Relaxed surfaces of TeZnO4 (P21/c)

Miller indices refer to the conventional cell with roughly a = 6.2 Å, b = 4.7 Å, c = 5.6 Å, beta = 123.8°. A slab's termination, or an adsorbate's site, needn't be the most stable one. Unless it was free, the lattice is the bulk crystal's, which may come from another functional.

A (011) slab (48 O, 12 Te and 12 Zn atoms), relaxed in r2SCAN+rVV10 with the first 24 atoms held:
72
Lattice="6.1553 0 0 3.0313 6.5976 0 0 0 33.4267" pbc="T T F"
O 6.077 6.49 13.727
O 0.184 0.067 13.862
O 1.687 2.021 14.905
Te 1.608 0.06 15.064
Zn 4.686 0.06 15.064
O 4.548 2.157 15.078
Te 3.124 3.359 15.064
Zn 6.202 3.359 15.064
O 7.855 4.561 15.05
O 4.561 4.696 15.223
O 3.032 0.054 16.266
O 0.171 0.227 16.401
O 3.046 3.212 17.026
O 6.34 3.386 17.161
O 7.842 5.34 18.204
O 4.824 1.282 18.349
Te 0.093 0.08 18.363
Zn 3.17 0.08 18.363
Te 1.608 3.379 18.363
Zn 4.686 3.379 18.363
O 4.548 5.476 18.377
O 1.53 1.418 18.522
O 3.032 3.372 19.565
O 6.326 3.546 19.699
O 9.016 6.361 7.098
O 3.219 0.093 7.264
Zn 1.486 0.031 8.108
O 1.393 2.197 8.094
O 4.751 4.505 8.224
O 4.694 2.04 8.276
Te 4.683 0.012 8.379
Zn 3.07 3.34 8.586
Te 6.128 3.306 8.57
O 7.567 4.605 8.656
O 6.074 0.104 9.666
O 3.211 0.187 9.807
O 6.097 3.143 10.455
O 3.231 3.352 10.574
O 4.725 5.276 11.599
Te 3.131 0.043 11.727
Zn 0.054 0.052 11.697
O 1.707 1.256 11.773
Te 4.633 3.335 11.814
Zn 1.573 3.356 11.837
O 7.592 5.434 11.8
O 4.565 1.397 11.958
O 6.07 3.339 12.986
O 3.198 3.522 13.106
O 3.05 6.515 20.32
O 3.302 0.1 20.44
O 4.806 2.042 21.469
Zn 1.644 0.083 21.589
Te 4.739 0.104 21.613
O 4.811 4.603 21.627
O 1.509 2.183 21.653
Zn 3.163 3.387 21.73
Te 6.241 3.396 21.7
O 7.678 4.761 21.827
O 6.141 0.087 22.853
O 3.274 0.296 22.972
O 6.161 3.252 23.619
O 3.298 3.335 23.761
Zn 0.146 0.099 24.841
O 4.836 5.431 24.771
Te 3.244 0.133 24.857
Te 4.689 3.427 25.047
O 4.677 1.399 25.151
O 7.652 5.531 25.203
O 1.824 1.243 25.332
Zn 1.731 3.408 25.319
O 6.153 3.346 26.163
O 3.387 3.676 26.329
